Relaxed surfaces of Nb5In2 (I4/mmm)

Miller indices refer to the conventional cell with roughly a = 3.3 Å, c = 24.0 Å. A slab's termination, or an adsorbate's site, needn't be the most stable one. Unless it was free, the lattice is the bulk crystal's, which may come from another functional.

A (001) slab with H added as an adsorbate (HIn8Nb20), relaxed in r2SCAN with the first 16 atoms held:
29
Lattice="6.9347 0 0 0 6.9347 0 0 0 24.1543" pbc="T T F"
In 0 0 6.162
In 3.467 0 6.162
In 0 3.467 6.162
In 3.467 3.467 6.162
Nb 1.734 1.734 7.836
Nb 5.201 1.734 7.836
Nb 1.734 5.201 7.836
Nb 5.201 5.201 7.836
Nb 0 0 9.18
Nb 3.467 0 9.18
Nb 0 3.467 9.18
Nb 3.467 3.467 9.18
In 1.734 1.734 10.885
In 5.201 1.734 10.885
In 1.734 5.201 10.885
In 5.201 5.201 10.885
Nb 3.473 0.004 12.62
Nb 6.929 0.004 12.62
Nb 0.001 3.46 12.601
Nb 3.466 3.46 12.601
Nb 1.734 5.203 14.037
Nb 1.734 1.735 14.094
Nb 5.201 1.723 14.096
Nb 5.201 5.197 14.069
Nb 0.042 3.531 15.405
Nb 3.426 3.531 15.405
Nb 0.005 6.911 15.445
Nb 3.462 6.911 15.445
H 5.201 1.046 15.981

A (001) slab with H added as an adsorbate (HIn8Nb20), relaxed in r2SCAN with the first 16 atoms held:
29
Lattice="6.9347 0 0 0 6.9347 0 0 0 24.1543" pbc="T T F"
In 0 0 6.162
In 3.467 0 6.162
In 0 3.467 6.162
In 3.467 3.467 6.162
Nb 1.734 1.734 7.836
Nb 5.201 1.734 7.836
Nb 1.734 5.201 7.836
Nb 5.201 5.201 7.836
Nb 0 0 9.18
Nb 3.467 0 9.18
Nb 0 3.467 9.18
Nb 3.467 3.467 9.18
In 1.734 1.734 10.885
In 5.201 1.734 10.885
In 1.734 5.201 10.885
In 5.201 5.201 10.885
Nb 3.476 3.476 12.604
Nb 6.933 3.46 12.614
Nb 3.46 6.933 12.614
Nb 6.932 6.932 12.621
Nb 1.728 1.728 14.076
Nb 5.201 1.735 14.084
Nb 1.735 5.201 14.084
Nb 5.203 5.203 14.055
Nb 0.004 0.004 15.446
Nb 3.518 3.518 15.408
Nb 6.932 3.463 15.428
Nb 3.463 6.932 15.428
H 1.46 1.46 16.015

A (001) slab with H added as an adsorbate (HIn8Nb20), relaxed in r2SCAN with the first 16 atoms held:
29
Lattice="6.9347 0 0 0 6.9347 0 0 0 24.1543" pbc="T T F"
In 0 0 6.162
In 3.467 0 6.162
In 0 3.467 6.162
In 3.467 3.467 6.162
Nb 1.734 1.734 7.836
Nb 5.201 1.734 7.836
Nb 1.734 5.201 7.836
Nb 5.201 5.201 7.836
Nb 0 0 9.18
Nb 3.467 0 9.18
Nb 0 3.467 9.18
Nb 3.467 3.467 9.18
In 1.734 1.734 10.885
In 5.201 1.734 10.885
In 1.734 5.201 10.885
In 5.201 5.201 10.885
Nb 3.472 3.472 12.612
Nb 6.93 3.472 12.612
Nb 3.472 6.93 12.612
Nb 6.93 6.93 12.612
Nb 1.734 1.734 14.06
Nb 5.201 1.734 14.085
Nb 1.734 5.201 14.085
Nb 5.201 5.201 14.066
Nb 0.004 0.004 15.426
Nb 3.464 0.004 15.426
Nb 0.004 3.464 15.426
Nb 3.464 3.464 15.426
H 1.734 1.734 16.029

A (001) slab with N added as an adsorbate (In8NNb20), relaxed in r2SCAN with the first 16 atoms held:
29
Lattice="6.9347 0 0 0 6.9347 0 0 0 24.1543" pbc="T T F"
In 0 0 6.162
In 3.467 0 6.162
In 0 3.467 6.162
In 3.467 3.467 6.162
Nb 1.734 1.734 7.836
Nb 5.201 1.734 7.836
Nb 1.734 5.201 7.836
Nb 5.201 5.201 7.836
Nb 0 0 9.18
Nb 3.467 0 9.18
Nb 0 3.467 9.18
Nb 3.467 3.467 9.18
In 1.734 1.734 10.885
In 5.201 1.734 10.885
In 1.734 5.201 10.885
In 5.201 5.201 10.885
Nb 3.524 3.523 12.62
Nb 6.878 3.523 12.62
Nb 3.523 6.879 12.62
Nb 6.879 6.879 12.621
Nb 1.735 1.734 13.818
Nb 5.202 1.733 14.125
Nb 1.734 5.2 14.124
Nb 5.202 5.201 14.193
Nb 0.209 0.207 15.552
Nb 3.262 0.206 15.551
Nb 0.208 3.261 15.551
Nb 3.263 3.261 15.55
N 1.736 1.734 16.02
